Relaxed surfaces of Ba3Zr2S7 (Cmcm)

Miller indices refer to the conventional cell with roughly a = 3.9 Å, b = 12.7 Å, c = 24.5 Å. A slab's termination, or an adsorbate's site, needn't be the most stable one. Unless it was free, the lattice is the bulk crystal's, which may come from another functional.

A (023) slab (18 Ba, 42 S and 12 Zr atoms), relaxed in r2SCAN+rVV10:
72
Lattice="3.9121 0 0 1.9561 31.0422 0 0 0 30.6423" pbc="T T F"
S 1.956 15.24 7.888
S 1.956 29.717 7.918
S 3.912 18.383 8.503
Ba 3.912 27.151 8.503
Ba 1.956 12.463 8.845
Zr 3.912 30.895 9.192
Zr 3.912 16.143 9.303
S 1.956 7.035 9.399
S 3.912 1.502 9.666
S 3.912 10.224 10.002
S 1.956 25.767 10.048
Ba 1.956 4.118 10.246
Ba 1.956 19.703 10.363
S 3.912 22.461 10.397
Zr 3.912 7.937 10.82
S 3.912 13.667 10.82
S 1.956 16.655 11.036
S 3.912 29.482 11.081
Zr 1.956 23.588 11.605
S 3.912 5.432 12.055
Ba 1.956 11.577 12.286
S 1.956 8.39 12.55
S 3.912 24.947 12.816
Ba 1.956 27.311 12.802
S 1.956 2.479 12.873
S 3.912 19.086 12.887
Ba 3.912 0.116 13.184
Ba 3.912 15.902 13.316
S 1.956 22.065 13.543
Zr 3.912 3.902 13.99
Zr 1.956 19.584 14.473
S 3.912 10.938 14.603
S 3.912 29.205 14.719
S 1.956 5.198 15
S 1.956 13.932 15.041
Ba 3.912 7.881 15.055
S 1.956 17.4 15.601
Ba 3.912 23.451 15.587
S 1.956 26.134 15.643
S 3.912 2.127 15.923
S 3.912 20.394 16.04
Zr 1.956 11.748 16.17
Zr 3.912 27.43 16.652
S 1.956 9.267 17.1
Ba 3.912 15.43 17.327
Ba 1.956 0.174 17.458
Ba 1.956 4.022 17.841
S 3.912 6.385 17.826
S 3.912 12.246 17.755
S 1.956 28.853 17.769
S 1.956 22.942 18.092
Ba 1.956 19.755 18.356
S 3.912 25.9 18.588
Zr 1.956 7.744 19.037
S 3.912 1.85 19.561
S 1.956 14.677 19.607
S 3.912 17.665 19.823
Zr 3.912 23.395 19.822
S 3.912 8.871 20.245
Ba 1.956 11.629 20.279
Ba 1.956 27.214 20.397
S 1.956 5.565 20.594
S 3.912 21.108 20.64
S 3.912 29.83 20.976
S 1.956 24.297 21.244
Zr 3.912 15.189 21.34
Zr 3.912 0.438 21.451
Ba 1.956 18.869 21.798
Ba 3.912 4.181 22.139
S 3.912 12.949 22.139
S 1.956 1.615 22.724
S 1.956 16.092 22.755

A (112) slab (18 Ba, 42 S and 12 Zr atoms), relaxed in r2SCAN+rVV10 with the first 28 atoms held:
72
Lattice="6.6597 0 0 2.2981 25.5896 0 0 0 26.5874" pbc="T T F"
S 2.157 7.789 11.354
S 8.501 22.714 11.535
S 5.967 25.186 11.476
S 3.354 14.522 11.657
S 5.347 6.679 12.04
Zr 3.205 2.001 12.062
S 6.823 19.445 12.136
S 7.352 12.164 12.221
Ba 5.401 22.229 12.53
S 2.576 4.423 12.6
Ba 4.686 17.132 12.883
Zr 7.817 14.485 13.079
S 1.008 1.237 13.262
Ba 6.769 9.208 13.27
Ba 4.252 12.01 13.318
S 3.354 19.981 13.325
Zr 3.205 6.733 13.508
Ba 6.335 4.086 13.705
S 1.785 16.794 13.987
Ba 7.918 24.579 14.057
S 3.669 9.054 14.366
S 4.198 1.773 14.451
S 5.674 14.539 14.547
Zr 7.817 19.216 14.525
S 1.008 6.696 14.93
S 7.352 21.621 15.111
S 4.818 24.093 15.053
S 2.205 13.429 15.233
S 5.238 1.072 7.864
S 4.331 15.769 8.199
S 1.705 13.341 8.572
S 7.826 20.545 8.582
S 3.971 5.507 8.704
S 6.507 7.948 8.702
Zr 4.266 3.001 8.85
Ba 6.589 23.193 8.926
Ba 5.715 18.418 9.256
Ba 5.457 13.316 9.472
Zr 2.41 15.482 9.623
S 2.119 2.357 9.653
Ba 1.471 10.451 9.664
S 4.472 21.24 9.777
Ba 1.009 5.322 9.945
Zr 4.535 7.73 10.015
S 2.804 17.904 10.35
Ba 0.139 0.142 10.486
S 4.586 10.252 10.465
Zr 2.308 20.381 10.709
S 5.413 2.918 10.96
S 6.807 15.643 11.041
S 4.215 5.575 15.547
S 5.608 18.3 15.627
Zr 2.053 0.837 15.878
S 6.436 10.966 16.122
Ba 4.223 21.076 16.101
S 1.558 3.313 16.237
Zr 6.487 13.488 16.573
Ba 3.353 15.896 16.643
S 8.848 25.567 16.81
Ba 2.89 10.767 16.923
S 2.242 18.861 16.934
Zr 1.951 5.736 16.964
Ba 5.565 7.902 17.115
Ba 5.306 2.8 17.331
Zr 6.755 18.217 17.737
Ba 6.73 23.614 17.661
S 4.514 13.27 17.886
S 7.05 15.71 17.884
S 3.195 0.673 18.005
S 2.656 7.876 18.015
S 6.69 5.449 18.389
S 5.783 20.146 18.724
